La2ZnHfO6 (R-3)

La2ZnHfO6 was derived from La2ZnPtO6 (R-3; itself a constructed crystal) by replacing Pt by Hf.

How was it computed?
Our DFT code relaxed the cell in r2SCAN, with our DFT code's soft PAW datasets, plane waves to 500 eV, Gaussian smearing of 0.02 eV. A copy was also relaxed with the hybrid HSE06 (VASP) and PBEsol (our DFT code).

Computing times, on virtual CPUs of a shared AMD EPYC server
Method | k-points | One run
r2SCAN (our DFT code) | 5×5×5 | 29 s on 1 CPU
PBEsol (our DFT code) | 5×5×5 | 19 s on 1 CPU
r2SCAN (our DFT code, second run) | 5×5×5 | 14 s on 1 CPU
RS-DDH (our DFT code) | 3×3×3 | 36 s on 1 CPU
HSE06 (VASP) | 3×3×3 | not given
One run is the wall time to compute the 10-atom cell from scratch, at fixed geometry with those k-points, plus any analysis of its bands, orbitals and charges, which differs between methods. One run of RS-DDH (our DFT code) leaves out the run for its permittivity. Semilocal runs correct the energies, forces and stresses of HSE06 (VASP) for a coarse k-mesh, and a single run's time leaves them out.

A machine-learned potential finds that this structure, once disturbed, distorts and gains at least 28 meV per atom. The HSE06 k-mesh is coarse, which can put its gap about 0.05 eV off.

Where are the atoms?
Trigonal, R-3 (No. 148, hexagonal axes), with a = 5.762 Å, c = 13.770 Å
O 18f (0.0038, 0.4127, 0.2495)
Zn 3a (0, 0, 0)
La 6c (0, 0, 0.2474)
Hf 3b (0, 0, 1/2)

La has 3 O at 2.37 Å; Hf has 6 O at 2.07 Å; Zn has 6 O at 2.10 Å.

What does the calculation predict?
Property | Method and value
Band gap (eV) | r2SCAN gives 4.44, HSE06 gives 6.06, PBEsol gives 3.88
Formation energy (eV/atom) | r2SCAN gives −3.315, HSE06 gives −3.228, PBEsol gives −3.086
Volume per atom (Å³) | r2SCAN gives 13.20, HSE06 gives 13.15, PBEsol gives 12.99
Harmonic-mean electron mass (m_e) | r2SCAN gives 2.378, PBEsol gives 2.207
Harmonic-mean hole mass (m_e) | HSE06 gives 0.96, PBEsol gives 0.95
Mean electronic permittivity | r2SCAN gives 4.62, PBEsol gives 5.08

In r2SCAN the gap is direct; the valence edge is mainly O p. In VASP, PBEsol gives a harmonic-mean electron mass of 2.016 m_e (while in our DFT code it gives 2.207 m_e).

What is known of its stability?
At 0 K, r2SCAN finds it unstable, with imaginary vibration at the zone centre (down to 45i cm⁻¹).